Relaxed structures from a DFT study of these cases:
- F in place of one Ni atom in the top plane of the ferromagnetic Ni(111) surface
- F in place of one Ni atom 2.0 Å below the ferromagnetic Ni(111) surface
- F in place of one Ni atom 4.0 Å below the ferromagnetic Ni(111) surface

They can include metastable forms, forms that only their symmetry keeps from distorting, and reference structures, such as a clean host or a free molecule. Many lattices were held, and may come from another functional. Learned potentials proposed many of the starting structures, and made any amorphous part.

A slab (1 F and 53 Ni atoms, net moment 32.6 μB), relaxed in rev-vdW-DF2 with the first 18 atoms held:
54
Lattice="7.4071 0 0 -3.7035 6.4147 0 0 0 23.6" pbc="T T F"
Ni 0 1.425 5.5
Ni 2.469 1.425 5.5
Ni 4.938 1.425 5.5
Ni -1.234 3.564 5.5
Ni 1.234 3.564 5.5
Ni 3.703 3.564 5.5
Ni -2.469 5.702 5.5
Ni 0 5.702 5.5
Ni 2.469 5.702 5.5
Ni 1.234 0.713 7.516
Ni 3.704 0.713 7.516
Ni 6.172 0.713 7.516
Ni 0 2.851 7.516
Ni 2.469 2.851 7.516
Ni 4.938 2.851 7.516
Ni -1.234 4.989 7.516
Ni 1.234 4.989 7.516
Ni 3.704 4.989 7.516
Ni -0.001 0.002 9.532
Ni 2.467 0.001 9.531
Ni 4.939 0 9.531
Ni -1.234 2.138 9.533
Ni 1.232 2.138 9.532
Ni 3.703 2.136 9.533
Ni -2.467 4.277 9.533
Ni 0 4.275 9.531
Ni 2.469 4.276 9.541
Ni -0.002 5.702 11.543
Ni -0.004 1.426 11.56
Ni 2.466 1.429 11.555
Ni 4.94 1.426 11.557
Ni -1.235 3.56 11.557
Ni 1.234 3.561 11.559
Ni 3.705 3.562 11.559
Ni -2.474 5.701 11.555
Ni 2.47 5.702 11.559
Ni 1.218 0.72 13.573
Ni 3.705 0.72 13.554
Ni 6.172 0.735 13.599
Ni -0.023 2.837 13.6
Ni 2.448 2.846 13.59
Ni 4.954 2.839 13.59
Ni -1.242 4.982 13.555
Ni 1.231 4.989 13.556
Ni 3.695 5.006 13.59
Ni 3.708 2.137 15.528
Ni -0.004 4.305 15.53
Ni 4.94 4.269 15.528
Ni -1.213 6.4 15.53
Ni 1.207 6.401 15.529
Ni 1.251 2.173 15.609
Ni 2.468 4.274 15.553
Ni 3.68 6.377 15.609
F 0.132 1.346 16.939

A slab (1 F and 53 Ni atoms, net moment 32.6 μB), relaxed in rev-vdW-DF2 with the first 18 atoms held:
54
Lattice="7.4071 0 0 -3.7035 6.4147 0 0 0 23.6" pbc="T T F"
Ni 0 1.425 5.5
Ni 2.469 1.425 5.5
Ni 4.938 1.425 5.5
Ni -1.234 3.564 5.5
Ni 1.234 3.564 5.5
Ni 3.703 3.564 5.5
Ni -2.469 5.702 5.5
Ni 0 5.702 5.5
Ni 2.469 5.702 5.5
Ni 1.234 0.713 7.516
Ni 3.704 0.713 7.516
Ni 6.172 0.713 7.516
Ni 0 2.851 7.516
Ni 2.469 2.851 7.516
Ni 4.938 2.851 7.516
Ni -1.234 4.989 7.516
Ni 1.234 4.989 7.516
Ni 3.704 4.989 7.516
Ni 0 0.001 9.531
Ni 2.469 0 9.529
Ni 4.938 0.002 9.533
Ni 1.233 2.138 9.531
Ni 3.704 2.139 9.533
Ni 6.171 2.139 9.537
Ni -0.002 4.275 9.533
Ni 2.468 4.276 9.538
Ni 4.937 4.275 9.533
Ni 2.469 1.424 11.549
Ni -2.468 5.701 11.549
Ni -0.004 1.427 11.556
Ni 4.937 1.425 11.565
Ni -1.235 3.564 11.565
Ni 1.231 3.561 11.557
Ni 3.702 3.564 11.56
Ni -0.001 5.702 11.55
Ni 2.469 5.705 11.556
Ni 1.225 0.717 13.556
Ni 3.704 0.726 13.581
Ni 6.17 0.739 13.599
Ni -0.026 2.836 13.6
Ni 2.477 2.842 13.574
Ni 4.949 2.843 13.591
Ni -1.247 4.98 13.581
Ni 1.236 4.986 13.553
Ni 3.714 4.985 13.574
Ni 2.46 0.004 15.545
Ni 1.237 2.135 15.53
Ni 0.026 4.289 15.532
Ni 2.444 4.29 15.535
Ni -3.7 6.413 15.53
Ni 1.235 6.384 15.532
Ni 3.714 2.097 15.613
Ni -2.429 4.287 15.612
F 4.659 3.012 17.023

A slab (1 F and 53 Ni atoms, net moment 32.5 μB), relaxed in rev-vdW-DF2 with the first 18 atoms held:
54
Lattice="7.4071 0 0 -3.7035 6.4147 0 0 0 23.6" pbc="T T F"
Ni 0 1.425 5.5
Ni 2.469 1.425 5.5
Ni 4.938 1.425 5.5
Ni -1.234 3.564 5.5
Ni 1.234 3.564 5.5
Ni 3.703 3.564 5.5
Ni -2.469 5.702 5.5
Ni 0 5.702 5.5
Ni 2.469 5.702 5.5
Ni 1.234 0.713 7.516
Ni 3.704 0.713 7.516
Ni 6.172 0.713 7.516
Ni 0 2.851 7.516
Ni 2.469 2.851 7.516
Ni 4.938 2.851 7.516
Ni -1.234 4.989 7.516
Ni 1.234 4.989 7.516
Ni 3.704 4.989 7.516
Ni 4.936 -0.001 9.529
Ni -1.234 2.141 9.529
Ni 1.232 2.137 9.533
Ni 3.707 2.137 9.533
Ni -2.468 4.277 9.537
Ni 0 4.277 9.537
Ni 2.469 4.28 9.533
Ni -3.701 6.414 9.529
Ni -1.234 6.414 9.537
Ni 0.044 1.451 11.521
Ni 4.897 1.451 11.522
Ni 2.47 5.653 11.521
Ni 2.471 1.425 11.557
Ni -1.233 3.567 11.564
Ni 1.235 3.565 11.557
Ni 3.705 3.564 11.557
Ni -2.465 5.701 11.564
Ni -0.001 5.701 11.564
F 6.181 0.707 13.089
Ni 1.257 0.713 13.594
Ni 3.684 0.713 13.593
Ni 0.011 2.871 13.594
Ni 2.47 2.852 13.571
Ni 4.929 2.87 13.593
Ni -1.233 4.99 13.584
Ni 1.224 4.971 13.594
Ni 3.716 4.971 13.594
Ni 4.95 0.005 15.553
Ni 7.401 0.005 15.556
Ni 1.226 2.132 15.569
Ni 3.716 2.133 15.568
Ni 6.174 2.127 15.551
Ni -2.465 4.278 15.586
Ni -0.001 4.277 15.587
Ni 2.471 4.289 15.569
Ni -1.231 6.413 15.585

A slab (1 F and 53 Ni atoms, net moment 32.4 μB), relaxed in rev-vdW-DF2 with the first 18 atoms held:
54
Lattice="7.4071 0 0 -3.7035 6.4147 0 0 0 23.6" pbc="T T F"
Ni 0 1.425 5.5
Ni 2.469 1.425 5.5
Ni 4.938 1.425 5.5
Ni -1.234 3.564 5.5
Ni 1.234 3.564 5.5
Ni 3.703 3.564 5.5
Ni -2.469 5.702 5.5
Ni 0 5.702 5.5
Ni 2.469 5.702 5.5
Ni 1.234 0.713 7.516
Ni 3.704 0.713 7.516
Ni 6.172 0.713 7.516
Ni 0 2.851 7.516
Ni 2.469 2.851 7.516
Ni 4.938 2.851 7.516
Ni -1.234 4.989 7.516
Ni 1.234 4.989 7.516
Ni 3.704 4.989 7.516
Ni 2.476 0.004 9.536
Ni 4.938 0.004 9.531
Ni 7.4 0.004 9.536
Ni 1.234 2.14 9.53
Ni 3.707 2.136 9.531
Ni 6.169 2.137 9.531
Ni 0.001 4.276 9.53
Ni 2.468 4.276 9.53
Ni 4.938 4.268 9.536
Ni 0.02 1.428 11.542
Ni 2.447 1.428 11.542
Ni -1.223 3.582 11.542
Ni 3.691 3.582 11.542
Ni -0.01 5.685 11.542
Ni 2.477 5.684 11.542
Ni 1.234 3.565 11.553
Ni -2.47 5.703 11.553
F 4.939 1.434 11.992
Ni 1.234 0.712 13.571
Ni 3.669 0.694 13.623
Ni 6.204 0.694 13.621
Ni 0 2.852 13.569
Ni 2.467 2.852 13.568
Ni 4.937 2.891 13.624
Ni -1.236 4.991 13.571
Ni 1.233 4.99 13.568
Ni 3.703 4.99 13.57
Ni 0 0 15.574
Ni -1.233 2.14 15.59
Ni 1.233 2.139 15.567
Ni 3.699 2.14 15.591
Ni -0.001 4.277 15.567
Ni 2.467 4.277 15.567
Ni 4.936 4.278 15.576
Ni -1.238 6.413 15.579
Ni 1.233 6.412 15.59

A slab (1 F and 53 Ni atoms, net moment 32.3 μB), relaxed in rev-vdW-DF2 with the first 18 atoms held:
54
Lattice="7.4071 0 0 -3.7035 6.4147 0 0 0 23.6" pbc="T T F"
Ni 0 1.425 5.5
Ni 2.469 1.425 5.5
Ni 4.938 1.425 5.5
Ni -1.234 3.564 5.5
Ni 1.234 3.564 5.5
Ni 3.703 3.564 5.5
Ni -2.469 5.702 5.5
Ni 0 5.702 5.5
Ni 2.469 5.702 5.5
Ni 1.234 0.713 7.516
Ni 3.704 0.713 7.516
Ni 6.172 0.713 7.516
Ni 0 2.851 7.516
Ni 2.469 2.851 7.516
Ni 4.938 2.851 7.516
Ni -1.234 4.989 7.516
Ni 1.234 4.989 7.516
Ni 3.704 4.989 7.516
Ni -0.001 0.001 9.542
Ni 2.47 0.001 9.542
Ni 1.234 2.139 9.536
Ni -1.209 2.154 9.507
Ni 3.677 2.154 9.507
Ni -2.469 4.275 9.542
Ni 0 4.277 9.536
Ni 2.469 4.276 9.536
Ni 1.234 6.385 9.506
F 4.938 1.426 11.274
Ni 0.021 1.424 11.566
Ni 2.446 1.424 11.566
Ni -1.226 3.584 11.566
Ni 1.234 3.564 11.555
Ni 3.694 3.584 11.566
Ni -2.469 5.702 11.56
Ni -0.013 5.684 11.566
Ni 2.481 5.685 11.566
Ni 1.234 0.711 13.583
Ni 3.706 0.715 13.589
Ni 6.17 0.715 13.59
Ni -0.007 2.848 13.571
Ni 2.475 2.848 13.571
Ni 4.938 2.85 13.59
Ni -1.237 4.992 13.583
Ni 1.234 4.998 13.571
Ni 3.705 4.992 13.583
Ni 4.938 0.001 15.573
Ni -1.235 2.139 15.573
Ni 1.234 2.142 15.57
Ni 3.704 2.139 15.573
Ni -2.469 4.282 15.578
Ni 0.002 4.276 15.57
Ni 2.467 4.276 15.57
Ni -3.7 6.413 15.578
Ni -1.238 6.414 15.578
